Relaxed surfaces of SiC (P63mc)

Miller indices refer to the conventional cell with roughly a = 3.1 Å, c = 20.1 Å. A slab's termination, or an adsorbate's site, needn't be the most stable one. Unless it was free, the lattice is the bulk crystal's, which may come from another functional.

A (11-20) slab (56 C and 56 Si atoms), relaxed in r2SCAN:
112
Lattice="5.333 0 0 0 20.1367 0 0 0 22.957" pbc="T T F"
C 4.449 4.351 6.841
C 0.884 14.42 6.841
C 2.673 1.853 6.869
C 0.846 6.857 6.929
C 4.434 9.416 6.861
C 2.66 11.921 6.869
C 4.487 16.925 6.929
C 0.899 19.485 6.861
Si 2.477 0.113 7.108
Si 4.255 2.615 7.087
Si 0.692 5.12 7.105
Si 4.612 7.671 7.083
Si 2.856 10.182 7.108
Si 1.078 12.683 7.087
Si 4.641 15.188 7.105
Si 0.721 17.739 7.083
Si 1.768 2.507 8.34
Si 3.561 5.02 8.327
Si 0.012 10.058 8.341
Si 3.565 12.576 8.34
Si 1.772 15.088 8.327
Si 5.321 20.126 8.341
C 0.008 1.863 8.379
C 1.795 4.384 8.387
C 3.544 6.904 8.38
Si 1.787 7.529 8.364
C 1.769 9.407 8.381
C 5.325 11.932 8.379
C 3.538 14.452 8.387
C 1.789 16.972 8.38
Si 3.546 17.598 8.364
C 3.564 19.475 8.381
Si 2.647 0 9.949
C 2.648 1.889 9.931
Si 4.428 2.515 9.947
C 4.437 4.404 9.929
Si 0.888 5.031 9.95
C 0.906 6.923 9.943
Si 4.462 7.552 9.95
C 4.465 9.44 9.932
Si 2.686 10.069 9.949
C 2.685 11.957 9.931
Si 0.905 12.583 9.947
C 0.896 14.472 9.929
Si 4.445 15.099 9.95
C 4.427 16.992 9.943
Si 0.871 17.62 9.95
C 0.868 19.508 9.932
C 5.328 1.88 11.478
Si 1.776 2.506 11.478
C 1.783 4.392 11.478
Si 3.562 5.024 11.478
C 3.56 6.92 11.478
Si 1.783 7.544 11.478
C 1.785 9.433 11.478
Si 0.006 10.06 11.478
C 0.005 11.949 11.478
Si 3.557 12.574 11.478
C 3.55 14.461 11.478
Si 1.771 15.093 11.478
C 1.773 16.988 11.478
Si 3.55 17.612 11.478
C 3.548 19.501 11.478
Si 5.327 20.129 11.478
Si 2.647 0 13.008
C 2.648 1.889 13.026
Si 4.428 2.515 13.01
C 4.437 4.404 13.028
Si 0.888 5.031 13.007
C 0.906 6.923 13.014
Si 4.462 7.552 13.007
C 4.465 9.44 13.025
Si 2.686 10.069 13.008
C 2.685 11.957 13.026
Si 0.905 12.583 13.01
C 0.896 14.472 13.028
Si 4.445 15.099 13.007
C 4.427 16.992 13.014
Si 0.871 17.62 13.007
C 0.868 19.508 13.025
C 0.008 1.863 14.578
Si 1.768 2.507 14.617
C 1.795 4.384 14.57
Si 3.561 5.02 14.63
C 3.544 6.904 14.577
Si 1.787 7.529 14.593
C 1.769 9.407 14.576
Si 0.012 10.058 14.616
C 5.325 11.932 14.578
Si 3.565 12.576 14.617
C 3.538 14.452 14.57
Si 1.772 15.088 14.63
C 1.789 16.972 14.577
Si 3.546 17.598 14.593
C 3.564 19.475 14.576
Si 5.321 20.126 14.616
Si 2.477 0.113 15.849
Si 2.856 10.182 15.849
Si 4.255 2.615 15.87
Si 0.692 5.12 15.852
Si 4.612 7.671 15.874
Si 1.078 12.683 15.87
Si 4.641 15.188 15.852
Si 0.721 17.739 15.874
C 0.846 6.857 16.028
C 4.487 16.925 16.028
C 2.673 1.853 16.088
C 4.449 4.351 16.116
C 4.434 9.416 16.096
C 2.66 11.921 16.088
C 0.884 14.42 16.116
C 0.899 19.485 16.096

A (10-10) slab (32 C and 32 Si atoms), relaxed in r2SCAN:
64
Lattice="3.079 0 0 0 20.1367 0 0 0 25.2748" pbc="T T F"
C 1.539 16.946 6.93
Si 1.539 15.235 6.978
C 0 14.392 7.571
Si 0 17.696 7.59
C 0 19.499 7.832
Si 0 12.599 7.911
Si 1.539 0.084 8.494
Si 1.539 9.906 8.522
C 1.539 11.846 8.518
C 1.539 1.892 8.809
Si 0 2.649 9.44
C 0 9.337 9.495
Si 0 15.151 9.471
C 0 17.014 9.454
C 0 4.474 9.674
Si 0 7.513 9.805
C 1.539 14.449 10.294
Si 1.539 17.663 10.312
Si 1.539 12.563 10.382
C 1.539 19.54 10.389
Si 1.539 5.007 10.452
C 1.539 6.902 10.545
Si 0 0.051 11.24
C 0 11.92 11.235
C 0 1.919 11.341
Si 0 10.032 11.321
Si 1.539 15.1 12.115
C 1.539 16.998 12.093
Si 1.539 2.533 12.206
C 1.539 9.444 12.224
C 1.539 4.41 12.311
Si 1.539 7.567 12.332
Si 0 17.636 12.942
C 0 14.479 12.964
Si 0 12.601 13.069
C 0 19.512 13.051
Si 0 5.032 13.16
C 0 6.93 13.182
C 1.539 11.988 13.934
C 1.539 1.852 14.04
Si 1.539 10.119 14.035
Si 1.539 20.101 13.954
C 0 16.97 14.73
Si 0 15.076 14.823
Si 0 2.494 14.893
C 0 9.471 14.886
C 0 4.381 14.981
Si 0 7.594 14.963
Si 1.539 17.582 15.47
C 1.539 14.542 15.601
Si 1.539 5.083 15.803
C 1.539 6.945 15.821
Si 1.539 12.717 15.835
C 1.539 19.405 15.78
C 0 11.96 16.466
C 0 1.778 16.757
Si 0 10.153 16.781
Si 0 19.974 16.753
Si 1.539 2.531 17.364
C 1.539 9.431 17.443
C 1.539 4.323 17.704
Si 1.539 7.628 17.685
Si 0 5.166 18.297
C 0 6.878 18.344

A (0001) slab (8 C and 8 Si atoms), relaxed in r2SCAN with the first 8 atoms held:
16
Lattice="3.079 0 0 -1.5395 2.6665 0 0 0 31.9635" pbc="T T F"
C 0 0 11.889
Si 1.539 0.889 12.516
C 1.539 0.889 14.403
Si 0 1.778 15.035
C 0 1.778 16.928
Si 1.539 0.889 17.554
C 1.539 0.889 19.441
Si 0 0 20.069
C 1.539 0.889 7.039
Si 0 1.778 7.405
C 0 1.778 9.396
Si 0 0 9.983
C 0 0 21.97
Si 0 1.778 22.584
C 0 1.778 24.505
Si 1.539 0.889 25.026

A (10-11) slab (32 C and 32 Si atoms), relaxed in r2SCAN with the first 26 atoms held:
64
Lattice="3.079 0 0 1.5395 20.3124 0 0 0 24.1016" pbc="T T F"
Si 1.539 11.893 10.054
C 1.539 13.764 10.302
Si 1.539 1.678 10.494
Si 3.079 9.283 10.605
C 1.539 3.549 10.742
Si 1.539 16.887 10.715
C 3.079 11.155 10.853
C 1.539 18.759 10.963
Si 1.539 6.673 11.156
C 1.539 8.544 11.404
Si 3.079 4.059 11.706
Si 3.079 19.264 11.927
C 3.079 5.936 11.955
Si 1.539 14.157 12.147
C 1.539 0.823 12.174
C 1.539 16.034 12.395
Si 3.079 11.543 12.697
C 3.079 13.414 12.945
Si 3.079 1.328 13.138
Si 1.539 8.933 13.248
C 3.079 3.199 13.386
Si 3.079 16.537 13.359
C 1.539 10.805 13.496
C 3.079 18.409 13.606
Si 3.079 6.323 13.799
C 3.079 8.194 14.047
Si 1.539 15.097 7.099
C 1.54 16.824 7.186
C 1.54 0.511 7.518
Si 3.079 12.309 7.628
C 3.079 14.165 7.559
Si 3.079 1.607 7.815
Si 1.54 9.533 7.763
Si 3.079 17.481 7.92
C 3.079 3.474 8.074
C 1.539 11.488 8.139
C 3.079 19.448 8.274
C 3.079 8.837 8.733
Si 3.079 7.011 8.757
Si 1.539 4.112 8.879
C 1.539 6.122 9.158
Si 1.539 19.648 9.352
Si 3.079 14.587 9.538
C 3.079 1.129 9.666
C 3.079 16.477 9.72
Si 1.539 3.708 14.351
C 1.539 5.567 14.571
Si 1.539 18.912 14.551
C 3.079 0.447 14.777
Si 3.079 13.785 14.884
C 3.079 15.72 15.083
Si 1.539 11.284 15.448
C 1.539 13.116 15.537
Si 1.539 0.807 15.768
Si 1.54 16.366 15.845
Si 3.079 8.602 15.973
C 3.079 10.441 15.956
C 1.539 2.665 16.134
C 1.539 18.145 16.327
Si 1.539 5.958 16.519
C 1.539 7.79 16.526
Si 3.079 3.442 16.803
C 3.079 5.14 17.073
Si 3.079 19.01 17.096

A (21-30) slab (88 C and 88 Si atoms), relaxed in r2SCAN:
176
Lattice="8.1463 0 0 0 20.1367 0 0 0 25.1422" pbc="T T F"
C 1.785 16.927 6.936
Si 1.896 15.21 7.072
C 3.466 14.386 7.153
C 3.515 19.515 7.18
Si 3.641 12.667 7.402
Si 3.285 17.793 7.359
C 5.205 11.868 7.541
C 5.26 1.891 7.553
Si 4.998 0.158 7.734
Si 5.397 10.133 7.792
C 7.022 4.378 7.888
C 7 9.398 7.877
C 7.008 16.939 7.946
C 0.528 14.398 8.044
Si 6.766 2.629 8.07
Si 7.165 7.646 8.144
Si 7.021 15.225 8.051
Si 0.526 17.695 8.062
C 0.582 19.494 8.216
Si 2.241 0.097 8.344
C 0.593 6.862 8.296
C 2.267 11.844 8.373
Si 0.615 12.622 8.383
Si 0.376 5.111 8.455
C 2.333 1.906 8.563
Si 3.991 2.63 8.682
C 4.023 9.282 8.721
Si 2.366 10.047 8.728
Si 4.076 15.102 8.761
C 4.09 16.978 8.82
C 4.101 4.473 8.931
Si 4.119 7.424 9.033
Si 5.82 5.005 9.148
Si 5.817 12.562 9.141
Si 5.816 17.633 9.144
C 5.856 6.899 9.206
C 5.794 14.43 9.168
C 5.833 19.502 9.18
C 7.591 1.878 9.545
Si 7.576 10.038 9.516
C 7.551 11.928 9.539
Si 7.588 20.131 9.465
Si 1.197 2.5 9.829
C 1.205 4.392 9.93
Si 1.192 7.504 9.906
C 1.159 9.404 9.916
Si 1.167 15.144 9.89
C 1.154 16.996 9.854
Si 2.951 5.009 10.222
C 2.906 14.457 10.152
Si 2.884 17.655 10.177
C 2.895 19.524 10.18
C 2.915 6.902 10.296
Si 2.917 12.587 10.256
Si 4.619 0.037 10.516
C 4.646 1.921 10.538
C 4.656 11.93 10.519
Si 4.676 10.048 10.616
Si 6.383 2.523 10.882
C 6.42 4.415 10.917
C 6.421 9.435 10.898
Si 6.379 15.114 10.866
C 6.379 16.996 10.858
Si 6.436 7.543 10.951
Si 8.138 12.583 11.249
C 8.129 14.461 11.183
Si 8.129 17.629 11.177
C 8.132 19.511 11.209
Si 0.012 5.021 11.272
C 0.03 6.923 11.279
Si 1.736 0.005 11.502
C 1.739 11.943 11.545
C 1.742 1.888 11.573
Si 1.75 10.06 11.614
C 3.484 16.988 11.848
Si 3.49 2.517 11.867
C 3.499 4.401 11.947
C 3.496 9.427 11.912
Si 3.474 15.099 11.864
Si 3.509 7.542 11.968
Si 5.25 5.025 12.246
Si 5.226 12.571 12.244
C 5.216 14.455 12.187
Si 5.224 17.622 12.185
C 5.232 19.511 12.207
C 5.255 6.923 12.264
Si 6.981 20.133 12.531
C 6.991 1.882 12.577
Si 6.984 10.065 12.611
C 6.974 11.95 12.565
Si 0.593 2.502 12.898
C 0.587 9.443 12.936
Si 0.568 15.093 12.896
C 0.564 16.991 12.878
C 0.603 4.387 12.956
Si 0.595 7.554 12.957
C 2.32 14.47 13.195
Si 2.31 17.61 13.174
C 2.322 19.496 13.23
Si 2.344 5.03 13.278
C 2.335 6.92 13.294
Si 2.328 12.585 13.275
Si 4.069 20.128 13.528
C 4.08 1.875 13.597
Si 4.083 10.074 13.64
C 4.077 11.956 13.569
Si 5.827 2.515 13.893
C 5.833 9.442 13.934
Si 5.807 15.089 13.87
C 5.788 16.991 13.863
C 5.836 4.392 13.959
Si 5.836 7.561 13.965
C 7.545 14.483 14.225
Si 7.529 17.611 14.192
C 7.544 19.503 14.244
Si 7.586 5.046 14.276
C 7.586 6.928 14.284
Si 7.582 12.592 14.261
Si 1.142 20.117 14.526
C 1.163 1.862 14.624
Si 1.199 10.105 14.627
C 1.173 11.989 14.604
C 2.904 16.971 14.846
Si 2.902 2.519 14.886
Si 2.868 15.077 14.92
C 2.912 4.389 14.99
Si 2.935 7.586 14.966
C 2.924 9.455 14.962
C 4.613 14.46 15.212
Si 4.627 17.573 15.236
C 4.66 19.473 15.226
Si 4.651 5.076 15.252
C 4.665 6.928 15.288
Si 4.622 12.569 15.313
C 6.414 1.859 15.603
C 6.374 11.946 15.597
Si 6.389 20.106 15.627
Si 6.377 10.063 15.677
C 8.109 16.967 15.936
Si 0.001 2.493 16.001
C 0.024 4.361 15.974
Si 0.003 7.564 15.999
C 8.132 9.434 15.962
Si 8.145 15.074 15.994
Si 1.7 17.493 16.109
C 1.718 14.541 16.212
C 1.728 6.91 16.322
Si 1.743 5.034 16.381
C 1.796 19.35 16.421
Si 3.453 20.115 16.414
Si 1.827 12.699 16.46
C 3.486 11.975 16.579
Si 5.443 15.179 16.687
C 3.552 1.776 16.769
Si 5.204 2.553 16.76
Si 3.578 10.165 16.799
C 5.225 16.93 16.846
C 5.237 9.426 16.926
Si 6.8 17.714 16.998
C 5.291 4.329 17.098
Si 6.944 5.157 17.092
Si 5.293 7.627 17.081
Si 7.199 12.697 17.072
C 6.957 6.871 17.197
C 6.943 14.447 17.254
C 6.965 19.467 17.265
Si 0.422 0.065 17.35
Si 0.821 10.226 17.409
C 0.614 1.8 17.602
C 0.559 11.959 17.59
Si 2.178 2.599 17.74
Si 2.534 7.725 17.783
C 2.352 4.317 17.989
C 2.304 9.446 17.962
Si 3.923 5.141 18.07
C 4.034 6.859 18.206

A (11-21) slab (56 C and 56 Si atoms), relaxed in r2SCAN with the first 42 atoms held:
112
Lattice="5.333 0 0 2.6665 20.1954 0 0 0 24.3212" pbc="T T F"
Si 3.555 4.787 10.17
C 3.555 6.675 10.314
Si 1.778 7.298 10.362
C 1.778 9.18 10.506
Si 5.333 9.806 10.554
C 5.333 11.689 10.698
Si 3.555 12.314 10.745
C 3.555 14.196 10.889
Si 7.111 14.826 10.937
C 7.111 16.714 11.082
Si 3.555 17.337 11.129
C 3.555 19.219 11.273
Si 5.333 19.845 11.321
C 2.666 1.532 11.465
Si 4.444 2.157 11.513
C 4.444 4.039 11.657
Si 0.889 4.67 11.705
C 0.889 6.557 11.849
Si 4.444 7.181 11.897
C 4.444 9.063 12.041
Si 2.666 9.689 12.089
C 2.666 11.571 12.233
Si 6.222 12.197 12.28
C 6.222 14.078 12.424
Si 4.444 14.709 12.472
C 4.444 16.596 12.617
Si 6.222 17.22 12.664
C 6.222 19.102 12.808
Si 2.666 19.728 12.856
C 5.333 1.415 13
Si 1.778 2.04 13.048
C 1.778 3.922 13.192
Si 3.555 4.552 13.24
C 3.555 6.44 13.384
Si 1.778 7.064 13.432
C 1.778 8.946 13.576
Si 5.333 9.571 13.624
C 5.333 11.454 13.768
Si 3.555 12.079 13.815
C 3.555 13.961 13.959
Si 7.111 14.591 14.007
C 7.111 16.479 14.152
C 5.378 1.796 6.9
C 1.789 4.335 7.003
Si 1.602 2.578 7.148
Si 3.359 5.088 7.327
C 3.499 6.835 7.302
C 1.751 9.392 7.434
Si 1.931 7.634 7.517
C 5.312 11.89 7.633
Si 5.505 10.135 7.736
C 3.543 14.385 7.796
Si 3.73 12.629 7.908
Si 7.302 15.128 8.113
C 7.15 16.882 8.057
C 3.581 19.447 8.206
Si 3.385 17.666 8.276
C 2.703 1.732 8.377
Si 4.482 2.344 8.381
C 4.457 4.239 8.547
Si 0.889 4.885 8.54
Si 5.178 20.14 8.498
C 6.195 6.762 8.744
Si 4.437 7.394 8.788
C 4.418 9.266 8.943
Si 2.658 9.915 8.964
C 2.641 11.785 9.135
Si 6.213 12.426 9.155
C 6.196 14.302 9.333
Si 4.428 14.932 9.334
C 4.463 16.822 9.51
Si 6.228 17.432 9.559
C 6.256 19.317 9.709
Si 2.68 19.987 9.768
C 5.333 1.649 9.931
Si 1.764 2.295 10.013
C 1.769 4.166 10.097
Si 3.541 17.117 14.191
C 3.529 18.978 14.331
Si 5.303 19.616 14.359
C 2.67 1.275 14.496
Si 4.43 1.907 14.616
C 4.467 3.784 14.735
Si 0.915 4.367 14.874
C 0.874 6.273 14.946
Si 4.447 6.907 15.008
C 4.422 8.788 15.128
Si 2.662 9.435 15.217
C 2.644 11.312 15.322
Si 6.217 11.956 15.412
C 6.201 13.837 15.512
Si 4.435 14.472 15.613
C 4.464 16.359 15.703
Si 6.211 17.012 15.783
C 6.203 18.89 15.891
C 5.343 1.162 15.979
Si 2.609 19.555 15.98
Si 1.714 1.757 16.096
Si 3.368 4.402 16.094
C 1.823 3.569 16.288
Si 1.94 6.953 16.293
C 3.507 6.134 16.388
Si 5.509 9.467 16.456
C 1.753 8.682 16.64
Si 3.732 11.97 16.666
C 5.311 11.186 16.822
Si 1.979 14.495 16.84
C 3.544 13.686 17.038
C 7.182 16.22 17.142
Si 3.413 17.063 17.051
Si 5.061 19.765 17.089
C 3.595 18.799 17.354
